Relaxed surfaces of Zr8C4O3 (C2/m)

Miller indices refer to the conventional cell with roughly a = 9.3 Å, b = 9.4 Å, c = 6.6 Å, beta = 134.8°. A slab's termination, or an adsorbate's site, needn't be the most stable one. Unless it was free, the lattice is the bulk crystal's, which may come from another functional.

A (010) slab (12 C, 9 O and 24 Zr atoms), relaxed in r2SCAN with the first 15 atoms held:
45
Lattice="6.5589 0 0 -0.0261 6.591 0 0 0 26.748" pbc="T T F"
C 3.279 0 12.164
Zr 1.662 1.666 12.164
Zr 4.824 1.664 12.164
O -0.013 3.296 12.164
C 3.266 3.296 12.164
Zr 1.708 4.927 12.164
Zr 4.871 4.925 12.164
Zr 3.279 0 14.409
Zr 3.266 3.296 14.429
C 1.633 1.648 14.496
O 4.913 1.648 14.496
O 1.62 4.943 14.496
C 4.9 4.943 14.496
Zr 0 0 14.563
Zr -0.013 3.296 14.584
C 0 0 7.491
O 3.279 0 7.459
C -0.013 3.296 7.45
Zr 1.585 1.626 7.598
Zr 5.023 1.611 7.622
Zr 1.51 4.98 7.622
Zr 4.947 4.965 7.598
Zr 0 0 9.824
O 4.904 1.646 9.834
C 1.633 1.651 9.799
Zr -0.013 3.296 9.815
O 1.629 4.945 9.834
C 4.9 4.94 9.799
Zr 3.279 0 9.911
Zr 3.266 3.296 9.903
C 0 0 16.826
O 3.279 0 16.798
Zr 4.985 1.639 16.827
Zr 1.612 1.654 16.815
C -0.013 3.296 16.824
Zr 4.921 4.937 16.815
Zr 1.548 4.952 16.827
Zr 0 0 19.05
Zr 3.279 0 18.994
Zr -0.013 3.296 19.03
Zr 3.266 3.296 19.014
O 4.936 1.616 19.129
O 1.597 4.975 19.129
C 1.657 1.634 19.293
C 4.875 4.957 19.293

A (001) slab (12 C, 9 O and 24 Zr atoms), relaxed in r2SCAN with the first 15 atoms held:
45
Lattice="6.5791 0 0 -0.0343 6.579 0 0 0 26.7273" pbc="T T F"
C 3.306 0.016 12.166
Zr 1.676 1.684 12.158
Zr 4.894 1.708 12.166
C -0.001 3.306 12.166
C 3.289 3.306 12.166
Zr 1.683 4.903 12.166
Zr 4.901 4.927 12.173
Zr 3.332 3.35 14.421
O 1.66 1.669 14.495
O 4.95 1.669 14.495
Zr 6.524 3.375 14.495
O 1.643 4.959 14.495
C 4.933 4.959 14.495
Zr 3.341 6.542 14.495
Zr 6.533 6.567 14.569
C 6.544 3.307 7.466
C 3.273 6.561 7.466
C 6.54 6.574 7.507
Zr 1.601 1.61 7.576
Zr 4.998 1.588 7.61
Zr 1.562 5.006 7.61
Zr 4.957 4.983 7.609
Zr 0.046 0.047 9.828
C 1.648 1.657 9.826
O 4.929 1.664 9.825
O 1.638 4.938 9.825
O 4.918 4.943 9.779
Zr 3.238 0.068 9.851
Zr 0.051 3.238 9.851
Zr 3.232 3.249 9.908
C 0.03 0.03 16.803
C 3.317 0.038 16.805
Zr 1.666 1.674 16.794
Zr 4.983 1.653 16.829
C 0.02 3.317 16.805
Zr 1.627 4.992 16.829
Zr 4.946 4.972 16.811
Zr 0.085 0.086 19.001
Zr 3.283 0.082 18.991
Zr 0.065 3.283 18.991
Zr 3.263 3.28 19.02
O 4.977 1.64 19.187
C 1.675 1.684 19.25
O 1.614 4.985 19.187
O 4.964 4.99 19.29

A (20-1) slab (12 C, 9 O and 24 Zr atoms), relaxed in r2SCAN with the first 15 atoms held:
45
Lattice="6.5921 0 0 -0.0082 6.5921 0 0 0 26.6843" pbc="T T F"
Zr 1.562 1.564 12.14
Zr 4.957 1.569 12.191
O 6.556 3.264 12.191
Zr 1.562 4.959 12.191
Zr 4.958 4.964 12.243
O 3.256 6.56 12.191
C 6.552 6.56 12.191
O 1.606 1.608 14.511
C 4.902 1.608 14.511
Zr 3.257 3.261 14.544
Zr 6.486 3.318 14.511
C 1.602 4.904 14.511
C 4.898 4.904 14.511
Zr 3.31 6.49 14.511
Zr 6.539 6.547 14.478
C 3.274 3.278 7.511
O 6.55 3.28 7.552
O 3.271 6.554 7.552
Zr 1.686 1.688 7.669
Zr 4.866 1.677 7.657
Zr 4.842 4.848 7.683
Zr 1.671 4.868 7.657
C 4.914 1.619 9.839
C 1.613 4.916 9.839
O 4.909 4.915 9.846
Zr 3.218 0.022 9.881
C 1.619 1.621 9.868
Zr 0.018 3.218 9.881
Zr 3.256 3.26 9.887
Zr 6.573 6.581 9.929
Zr 1.644 1.646 16.837
Zr 4.856 1.636 16.819
C 3.245 3.249 16.842
O 6.527 3.259 16.828
Zr 4.837 4.843 16.782
Zr 1.63 4.858 16.819
O 3.251 6.531 16.828
Zr 3.177 0.015 19.049
Zr 0.011 3.177 19.049
Zr 3.232 3.236 19.086
O 4.891 4.897 19.102
Zr 6.545 6.553 19.057
C 1.593 1.594 19.197
C 4.9 1.588 19.206
C 1.582 4.902 19.206

A (11-1) slab (16 C, 12 O and 32 Zr atoms), relaxed in r2SCAN with the first 22 atoms held:
60
Lattice="6.5791 0 0 -0.0021 11.4242 0 0 0 25.7308" pbc="T T F"
Zr 1.71 0.96 11.501
Zr 4.929 0.98 11.486
Zr 3.367 3.77 11.452
Zr 6.558 3.845 11.474
Zr 1.638 6.692 11.486
Zr 4.998 6.672 11.501
Zr 0.076 9.482 11.452
Zr 3.268 9.557 11.474
C 3.34 0.001 12.865
O 1.695 2.857 12.865
O 4.984 2.857 12.865
C 0.049 5.713 12.865
O 1.694 8.569 12.865
O 4.983 8.569 12.865
Zr 5.04 4.734 14.245
Zr 1.679 4.754 14.23
Zr 1.749 10.446 14.245
Zr 4.968 10.466 14.23
Zr 0.022 1.945 14.279
Zr 3.41 1.87 14.257
Zr 0.119 7.582 14.257
Zr 3.311 7.657 14.279
C 0.008 9.585 7.741
O 1.686 6.573 7.836
O 4.944 6.663 7.784
Zr 1.59 8.546 8.732
Zr 5.042 8.55 8.741
Zr 3.362 5.826 8.806
Zr 6.561 5.804 8.772
Zr 3.272 0.001 8.912
Zr 4.97 2.862 8.91
Zr 0.063 11.359 8.88
Zr 1.673 2.824 8.95
C 4.967 4.749 10.141
C 0.024 7.612 10.149
C 3.322 1.91 10.177
C 0.034 1.964 10.192
O 1.67 4.748 10.212
C 3.322 7.579 10.178
C 1.685 10.475 10.176
O 4.952 10.465 10.228
O 1.719 0.948 15.483
C 3.351 3.793 15.546
C 3.357 9.51 15.543
C 0.066 9.556 15.549
C 5.008 0.939 15.551
C 0.073 3.812 15.56
C 1.722 6.662 15.592
O 4.984 6.673 15.553
Zr 3.4 0.022 16.802
Zr 1.732 2.925 16.846
Zr 0.04 11.414 16.756
Zr 4.976 2.926 16.857
Zr 0.104 5.592 16.929
Zr 1.759 8.523 16.907
Zr 4.933 8.551 16.901
Zr 3.309 5.769 17.124
O 1.689 4.675 17.949
O 5.022 4.739 17.899
C 3.37 7.681 18.021

A (51-3) slab (24 C, 18 O and 48 Zr atoms), relaxed in r2SCAN with the first 37 atoms held:
90
Lattice="6.5921 0 0 -3.2916 17.1365 0 0 0 25.2504" pbc="T T F"
Zr -0.013 0.632 10.59
Zr 3.35 0.695 10.607
Zr -1.706 9.24 10.56
Zr 1.69 9.25 10.611
O 3.288 7.618 11.07
O -1.654 16.186 11.07
C 1.642 16.186 11.07
Zr 4.887 5.986 11.529
Zr 3.227 14.54 11.533
Zr -0.003 14.603 11.549
Zr 1.69 5.995 11.58
O -0.012 4.445 11.962
C 3.284 4.445 11.962
C -1.658 13.013 11.962
C 1.638 13.013 11.962
Zr 4.878 2.895 12.345
Zr 1.681 2.904 12.396
Zr 3.279 11.423 12.375
Zr 0.05 11.486 12.392
O 3.28 1.272 12.855
O -1.662 9.84 12.855
C 1.634 9.84 12.855
Zr 3.218 8.194 13.318
Zr -0.011 8.258 13.334
Zr 1.587 16.776 13.314
Zr -1.61 16.786 13.364
C 1.63 6.667 13.747
C 4.926 6.667 13.747
C -0.016 15.235 13.747
O 3.28 15.235 13.747
Zr 1.578 13.685 14.13
Zr 0.042 5.14 14.177
Zr 3.271 5.077 14.16
Zr -1.618 13.694 14.181
C 1.626 3.494 14.64
O 4.922 3.494 14.64
O -0.02 12.062 14.64
O 0.008 2.838 7.651
C -1.636 11.533 7.675
O 1.619 11.437 7.763
Zr -0.048 10.182 7.998
Zr 3.312 10.186 7.975
Zr 1.577 1.506 8.066
Zr 4.995 1.519 8.08
C 1.64 8.469 8.436
C 4.951 8.49 8.394
O -0.03 17.005 8.392
C 3.287 17.073 8.367
Zr -0.018 7 8.78
Zr 3.349 7.071 8.914
Zr -1.731 15.632 8.973
Zr 1.677 15.62 8.957
O 1.602 5.394 9.323
C 4.949 5.439 9.282
O 3.265 14.009 9.282
Zr -0.069 3.768 9.56
Zr -1.718 12.379 9.622
Zr 3.288 3.86 9.732
Zr 1.733 12.374 9.707
C 1.625 2.232 10.121
C 4.947 2.261 10.147
O 0.012 10.806 10.112
C 3.293 10.808 10.144
Zr -0.006 1.868 15.049
Zr 3.212 1.831 15.092
Zr -1.628 10.406 15.131
Zr 1.593 10.408 15.091
C 1.619 0.274 15.539
O 3.274 8.821 15.514
C 4.927 0.325 15.569
C -0.022 8.855 15.566
Zr 1.558 7.274 15.922
Zr 4.988 7.268 15.926
Zr -0.029 15.799 16.008
Zr 3.328 15.84 16.073
O -0.014 5.682 16.43
O 1.646 14.258 16.381
C -1.669 14.26 16.463
Zr 1.583 4.068 16.749
Zr 5.003 4.066 16.719
Zr 3.299 12.65 16.745
Zr -0.063 12.642 16.762
C -0.021 2.601 17.285
O 3.298 2.688 17.283
C -1.657 11.142 17.384
C 1.629 11.112 17.371
Zr 1.573 1.044 17.598
Zr 4.962 1.075 17.599
Zr 3.288 9.676 17.587
Zr -0.02 9.674 17.703

A (51-2) slab (24 C, 18 O and 48 Zr atoms), relaxed in r2SCAN with the first 34 atoms held:
90
Lattice="6.5921 0 0 3.2595 17.1055 0 0 0 25.7945" pbc="T T F"
Zr 3.263 5.023 11.076
Zr 6.626 4.978 11.124
Zr 8.146 13.635 11.094
Zr 4.95 13.654 11.142
C 1.622 3.451 11.554
C 4.918 3.451 11.554
O 6.548 12.004 11.554
Zr 3.21 1.924 11.984
Zr 6.573 1.879 12.031
Zr 4.949 10.372 12.014
Zr 8.146 10.353 11.966
C 1.626 0.278 12.448
O 4.922 0.278 12.448
O 3.256 8.831 12.448
C 6.552 8.831 12.448
Zr 1.562 7.291 12.882
Zr 4.958 7.309 12.93
Zr 3.301 15.738 12.912
Zr 6.53 15.784 12.864
O 6.556 5.659 13.342
C 4.89 14.212 13.342
C 8.186 14.212 13.342
Zr 1.562 4.008 13.754
Zr 4.957 4.027 13.802
Zr 3.249 12.639 13.819
Zr 6.478 12.685 13.772
O 3.264 2.486 14.236
C 6.56 2.486 14.236
C 4.894 11.039 14.236
O 8.19 11.039 14.236
Zr 1.571 0.946 14.67
Zr 4.966 0.964 14.718
Zr 3.31 9.393 14.7
Zr 6.539 9.439 14.653
Zr 6.574 0.348 7.59
Zr 3.289 0.416 7.71
C 8.186 16.042 7.909
C 4.903 16.083 7.899
O 3.315 7.242 8.152
Zr 6.562 14.516 8.499
Zr 4.853 5.942 8.59
Zr 1.68 5.975 8.557
Zr 3.212 14.532 8.59
C 8.191 12.933 8.803
C 3.292 4.399 8.866
O 6.568 4.381 8.877
O 4.896 12.956 8.851
Zr 1.662 2.912 9.339
Zr 4.908 2.904 9.336
Zr 3.236 11.442 9.389
Zr 6.595 11.405 9.41
C 4.888 9.848 9.745
C 8.197 9.847 9.701
O 3.282 1.252 9.8
Zr 3.199 8.348 10.019
Zr 6.576 8.315 10.193
Zr 4.911 16.74 10.22
Zr 8.163 16.733 10.18
C 1.638 6.642 10.612
O 4.89 6.631 10.609
O 3.241 15.181 10.721
C 6.546 15.174 10.662
C 1.614 7.883 15.117
C 4.913 7.869 15.107
O 3.25 16.42 15.177
Zr 3.274 6.285 15.525
Zr 6.519 6.331 15.557
Zr 4.861 14.666 15.656
Zr 8.223 14.679 15.703
O 1.618 4.719 15.994
C 4.909 4.711 16.049
O 6.552 13.117 16.031
C 3.259 13.142 16.073
Zr 8.276 11.623 16.344
Zr 4.851 11.627 16.358
Zr 3.306 3.022 16.536
Zr 6.541 3.018 16.504
C 1.634 1.569 16.887
C 4.907 1.552 16.931
O 3.257 10.088 16.938
Zr 4.849 8.443 17.244
Zr 1.649 8.459 17.239
Zr 9.756 17.003 17.294
O 4.894 15.779 17.45
Zr 6.529 17.071 17.463
C 8.123 15.721 17.551
C 3.249 6.98 17.782
O 6.527 7.067 17.81
Zr 1.653 5.476 17.995
Zr 4.854 5.428 18.086

A (11-1) slab (8 C, 6 O and 16 Zr atoms), relaxed in r2SCAN with the first 15 atoms held:
30
Lattice="6.5791 0 0 3.2885 5.7121 0 0 0 24.366" pbc="T T F"
Zr 3.236 1.94 10.109
Zr 6.623 1.865 10.087
Zr 4.894 4.788 10.121
Zr 8.255 4.768 10.136
O 1.661 0.952 11.501
O 4.951 0.952 11.501
C 3.306 3.808 11.501
Zr 3.279 0.04 12.914
Zr 1.717 2.829 12.88
Zr 4.936 2.849 12.865
Zr 3.376 5.677 12.892
C 3.323 1.905 14.183
C 6.612 1.905 14.183
C 4.967 4.761 14.183
O 8.257 4.761 14.183
Zr 1.652 0.953 7.515
Zr 4.92 0.931 7.572
Zr 3.259 3.817 7.574
Zr 6.603 3.83 7.585
C 3.292 0.009 8.808
C 6.579 0.009 8.819
C 8.215 2.857 8.807
O 4.931 2.845 8.903
Zr 1.744 0.982 15.582
Zr 4.882 0.993 15.587
Zr 3.354 3.714 15.569
Zr 6.56 3.84 15.724
O 1.691 2.915 16.493
C 3.337 0.034 16.607
O 4.933 2.862 16.564

A (112) slab (24 C, 18 O and 48 Zr atoms), relaxed in r2SCAN with the first 34 atoms held:
90
Lattice="6.5791 0 0 -3.1878 17.079 0 0 0 25.8288" pbc="T T F"
Zr 1.71 5.978 11.089
Zr 4.929 5.957 11.103
Zr 3.444 14.601 11.073
Zr 0.057 14.597 11.151
C 0.033 4.42 11.538
C 3.323 4.42 11.538
O -1.561 12.959 11.538
O 1.729 12.959 11.538
Zr 3.401 11.322 11.926
Zr 1.717 2.883 11.974
Zr 4.936 2.862 11.988
Zr 0.014 11.318 12.004
C 3.306 1.255 12.436
C -1.578 9.795 12.436
O 1.712 9.795 12.436
Zr 0.022 8.267 12.945
Zr 3.41 8.271 12.867
Zr -1.512 16.727 12.883
Zr 1.707 16.706 12.897
O 1.695 6.63 13.333
O 4.984 6.63 13.333
C 0.101 15.169 13.333
C 3.39 15.169 13.333
Zr 3.367 4.992 13.72
Zr -0.021 4.988 13.798
Zr -1.505 13.632 13.769
Zr 1.714 13.611 13.782
O 1.677 3.465 14.23
C 4.967 3.465 14.23
C 0.084 12.004 14.23
Zr -0.012 1.937 14.74
Zr 3.376 1.942 14.662
Zr -1.546 10.397 14.678
Zr 1.672 10.377 14.692
Zr 1.659 1.473 7.656
Zr 4.941 1.469 7.65
C 3.309 0.021 7.94
C 3.393 17.053 7.914
O 1.663 8.193 8.149
O 5.046 8.09 8.196
Zr 0.131 6.897 8.383
Zr -1.585 15.533 8.462
Zr 1.811 15.556 8.502
Zr 3.305 6.973 8.563
C 1.678 5.322 8.785
C 3.367 13.911 8.823
O 4.977 5.331 8.878
Zr 3.287 3.875 9.33
Zr 0.068 3.885 9.361
Zr -1.62 12.33 9.39
Zr 1.763 12.366 9.412
O 1.675 2.219 9.739
O 4.954 2.178 9.698
C 0.092 10.835 9.732
C 3.354 10.814 9.696
Zr -1.611 9.249 10.099
Zr 1.755 9.28 10.061
Zr 0.055 0.601 10.163
Zr 3.241 0.592 10.235
C 3.321 7.598 10.609
C -1.536 16.115 10.647
O 1.746 16.115 10.658
C 0.057 8.834 15.097
C 3.343 8.843 15.089
O 1.653 0.327 15.172
O 4.962 0.277 15.175
Zr 1.696 7.265 15.546
Zr 5.007 7.293 15.584
Zr 0.138 15.655 15.56
Zr 3.347 15.643 15.737
C 0.055 5.672 16.039
O -1.535 14.135 16.019
C 1.718 14.131 16.104
Zr 0.126 12.618 16.316
Zr 3.31 12.61 16.365
Zr 5.001 4.022 16.494
Zr 1.656 4.027 16.565
C 0.043 2.468 16.911
C 3.307 2.486 16.934
O -1.571 11.109 17.037
O 1.68 11.073 16.952
Zr 0.09 9.444 17.224
Zr 3.313 9.473 17.192
Zr 1.614 0.911 17.262
Zr 5.048 0.926 17.305
C 3.424 16.641 17.661
O 4.993 8.075 17.83
C 1.702 8.029 17.862
Zr 0.107 6.441 18.071
Zr 3.266 6.575 18.161

A (31-2) slab (16 C, 12 O and 32 Zr atoms), relaxed in r2SCAN with the first 22 atoms held:
60
Lattice="6.5921 0 0 -3.2998 10.9372 0 0 0 26.8655" pbc="T T F"
Zr 4.878 3.501 11.606
Zr 1.681 3.518 11.655
Zr 3.218 8.888 11.701
Zr -0.011 8.953 11.707
O 3.28 1.983 12.374
C -1.666 7.452 12.374
C 1.63 7.452 12.374
Zr 3.271 5.95 13.041
Zr 0.042 6.015 13.047
Zr 4.879 0.448 13.093
Zr 1.682 0.465 13.142
C 1.626 4.467 13.772
O 4.922 4.467 13.772
C -0.024 9.935 13.772
O 3.272 9.935 13.772
Zr 1.57 8.469 14.403
Zr 3.21 2.919 14.498
Zr -0.019 2.984 14.504
Zr -1.627 8.486 14.451
C 1.622 1.482 15.171
C 4.918 1.482 15.171
O -0.028 6.951 15.171
Zr 1.601 1.395 7.654
Zr 4.976 1.411 7.662
C 3.28 10.847 8.216
O -0.036 10.773 8.251
Zr -0.004 3.865 8.925
Zr 3.284 3.881 8.892
Zr -1.742 9.514 9.009
Zr 1.681 9.497 8.989
C 1.637 2.481 9.577
C 4.934 2.502 9.587
O 3.278 7.972 9.566
Zr -0.024 1.01 10.306
Zr 3.322 1.03 10.268
Zr -1.723 6.492 10.333
Zr 1.692 6.474 10.34
O -0.026 5.004 10.982
C 3.289 4.984 10.951
O -1.676 10.43 10.981
C 1.633 10.424 10.976
Zr -1.639 5.436 15.84
Zr 1.59 5.439 15.831
Zr -0.032 10.897 15.847
Zr 0.046 0.056 15.957
O 1.659 9.426 16.515
C -0.021 3.976 16.567
O 3.263 4.021 16.598
C -1.68 9.41 16.566
Zr -0.086 7.869 17.181
Zr 1.535 2.498 17.285
Zr 3.28 7.972 17.326
Zr 5.009 2.511 17.37
O -0.013 1.18 17.732
C -1.689 6.545 17.874
C 1.629 6.567 17.864
Zr -0.047 4.973 18.611
Zr 3.311 4.954 18.579
O 1.641 3.765 19.011
C 4.911 3.714 19.109

A (51-3) slab (24 C, 18 O and 48 Zr atoms), relaxed in r2SCAN with the first 34 atoms held:
90
Lattice="6.5921 0 0 -3.2916 17.1365 0 0 0 26.5724" pbc="T T F"
C 0 0 11.499
O 3.296 0 11.499
C -1.646 8.568 11.499
C 1.65 8.568 11.499
Zr -0.005 6.978 11.912
Zr 3.358 7.041 11.929
Zr -1.698 15.586 11.882
Zr 1.698 15.596 11.933
O 1.646 5.395 12.392
C 4.942 5.395 12.392
O 3.296 13.964 12.392
Zr -0.066 3.749 12.855
Zr 3.297 3.813 12.871
Zr -1.697 12.332 12.851
Zr 1.698 12.341 12.902
C 1.642 2.222 13.284
C 4.938 2.222 13.284
O -0.004 10.791 13.284
C 3.292 10.791 13.284
Zr -0.013 0.632 13.697
Zr 3.35 0.695 13.714
Zr -1.706 9.24 13.667
Zr 1.69 9.25 13.718
O 3.288 7.618 14.177
O -1.654 16.186 14.177
C 1.642 16.186 14.177
Zr 4.887 5.986 14.636
Zr 3.227 14.54 14.64
Zr 1.69 5.995 14.686
Zr -0.003 14.603 14.656
O -0.012 4.445 15.069
C 3.284 4.445 15.069
C -1.658 13.013 15.069
C 1.638 13.013 15.069
Zr 0.012 5.496 7.573
Zr 3.283 5.52 7.699
C 1.643 4.045 7.906
C 4.942 4.081 7.91
Zr 0.049 2.532 8.535
Zr 3.273 2.518 8.536
C 1.651 0.904 8.766
O 4.943 0.932 8.848
O 0.043 9.284 9.021
Zr 1.583 7.939 9.325
Zr 5.017 7.957 9.329
Zr 3.316 16.505 9.325
Zr -0.057 16.481 9.374
C -0.003 6.357 9.695
C -1.642 14.897 9.65
C 1.641 14.888 9.674
O 3.3 6.324 9.777
Zr 1.605 4.785 10.144
Zr 4.979 4.789 10.178
Zr -0.005 13.385 10.196
Zr 3.359 13.44 10.218
C -1.644 11.792 10.589
O 1.62 11.757 10.64
O 0.004 3.153 10.667
Zr -0.07 10.154 10.942
Zr 1.618 1.545 11.084
Zr 4.991 1.539 11.117
Zr 3.298 10.236 11.07
Zr 3.27 11.435 15.447
Zr 4.852 2.859 15.533
Zr 0.041 11.485 15.478
Zr 1.69 2.861 15.61
O 3.303 1.188 15.946
O -1.654 9.869 15.939
C 1.636 9.866 15.952
Zr -1.569 16.697 16.299
Zr 1.591 16.718 16.303
Zr 0.003 8.242 16.359
Zr 3.22 8.211 16.398
C 1.626 6.659 16.861
C 4.932 6.729 16.888
C -0.008 15.246 16.922
O 3.3 15.236 16.863
Zr -1.612 13.677 17.179
Zr 1.572 13.674 17.178
Zr 3.271 4.976 17.337
O 4.97 3.71 17.442
Zr 0.037 4.991 17.414
C 1.636 3.616 17.574
O -0.013 12.1 17.738
Zr -1.586 10.448 18.03
Zr 1.591 10.453 18.061
C -0.011 8.997 18.608
O 3.303 9.055 18.584
Zr 1.588 7.454 18.899
Zr 4.973 7.479 18.903

A (11-2) slab (16 C, 12 O and 32 Zr atoms), relaxed in r2SCAN with the first 26 atoms held:
60
Lattice="6.5791 0 0 3.2543 10.9274 0 0 0 27.6209" pbc="T T F"
O 1.66 4.489 11.707
O 4.95 4.489 11.707
C 3.287 9.952 11.707
C 6.577 9.952 11.707
Zr 3.376 2.945 12.434
Zr 4.964 8.482 12.391
Zr 8.183 8.507 12.388
Zr 6.567 3 12.49
O 1.677 1.513 13.109
C 4.967 1.513 13.109
C 6.594 6.977 13.109
Zr 3.367 0.026 13.728
Zr 6.558 0.081 13.784
Zr 5.005 5.446 13.831
Zr 1.645 5.471 13.827
C 3.322 4.001 14.512
C 6.611 4.001 14.512
O 4.949 9.465 14.512
O 8.238 9.465 14.512
Zr 4.998 2.531 15.196
Zr 1.638 2.556 15.193
Zr 6.664 7.921 15.239
Zr 3.277 7.976 15.295
C 6.628 1.025 15.914
O 4.966 6.489 15.914
C 8.256 6.489 15.914
C 3.269 7.791 7.747
Zr 4.864 6.451 8.297
Zr 8.302 6.468 8.35
C 6.594 4.933 8.921
C 3.284 4.977 8.987
Zr 3.347 8.938 9.563
Zr 1.693 3.582 9.704
Zr 4.892 3.584 9.682
Zr 6.52 8.939 9.663
C 3.295 2.044 10.282
O 8.236 7.422 10.348
C 4.937 7.477 10.311
Zr 1.74 0.484 10.99
Zr 4.935 0.536 11.035
Zr 3.341 6.004 11.045
Zr 6.535 6.038 11.02
Zr 3.261 4.98 16.547
Zr 6.671 4.995 16.585
Zr 4.949 10.48 16.564
Zr 8.282 10.462 16.587
O 1.674 3.502 17.326
C 3.322 8.979 17.3
C 6.598 8.97 17.313
O 4.966 3.487 17.355
Zr 3.291 1.978 17.904
Zr 6.675 1.964 17.876
Zr 4.962 7.617 18.029
Zr 8.256 7.594 18.039
O 4.992 0.647 18.69
C 1.706 0.658 18.76
Zr 3.368 9.987 19.242
Zr 6.56 10.021 19.228
O 4.974 8.742 19.817
O 8.242 8.856 19.83

A (11-2) slab (16 C, 12 O and 32 Zr atoms), relaxed in r2SCAN with the first 19 atoms held:
60
Lattice="6.5791 0 0 3.2543 10.9274 0 0 0 26.1756" pbc="T T F"
Zr 6.589 6.953 11.598
Zr 4.973 1.445 11.701
Zr 1.613 1.47 11.697
Zr 3.201 7.007 11.654
C 0 0 12.382
C 3.29 0 12.382
O 1.627 5.464 12.382
O 4.917 5.464 12.382
Zr 6.632 3.92 13.109
Zr 4.86 9.482 13.063
Zr 8.22 9.458 13.066
Zr 3.245 3.975 13.165
C 1.644 2.488 13.784
O 4.934 2.488 13.784
C 3.271 7.952 13.784
Zr 6.623 1.001 14.403
Zr 3.236 1.056 14.459
Zr 4.901 6.446 14.502
Zr 8.262 6.421 14.505
Zr 3.299 4.83 7.693
Zr 6.486 4.843 7.668
O 1.622 3.325 8.223
C 4.914 3.347 8.181
C 6.53 8.802 8.342
Zr 4.972 7.441 8.814
Zr 8.129 7.474 8.867
Zr 3.321 1.998 8.965
Zr 6.527 2.052 9.028
O 1.599 0.539 9.575
O 4.977 0.518 9.591
C 3.263 5.922 9.553
C 6.541 5.981 9.587
Zr 6.593 9.906 10.17
Zr 1.575 4.507 10.284
Zr 4.924 4.502 10.325
Zr 3.214 9.964 10.342
C 8.182 8.456 10.942
C 6.559 2.971 11.001
O 4.906 8.444 10.966
C 3.287 4.959 15.22
C 6.569 4.963 15.219
O 4.92 10.427 15.171
O 8.193 10.427 15.208
Zr 1.699 3.482 15.942
Zr 4.857 3.498 15.936
Zr 3.333 8.871 15.868
Zr 6.532 8.9 15.911
C 3.315 1.912 16.582
C 4.924 7.43 16.624
O 8.23 7.464 16.588
Zr 1.74 0.371 17.197
Zr 4.906 0.39 17.177
Zr 6.52 5.837 17.273
Zr 3.33 5.856 17.303
O 1.623 4.719 17.744
O 4.941 4.613 17.752
C 3.268 9.912 17.965
C 6.591 9.935 17.99
Zr 8.225 8.52 18.506
Zr 4.921 8.489 18.561
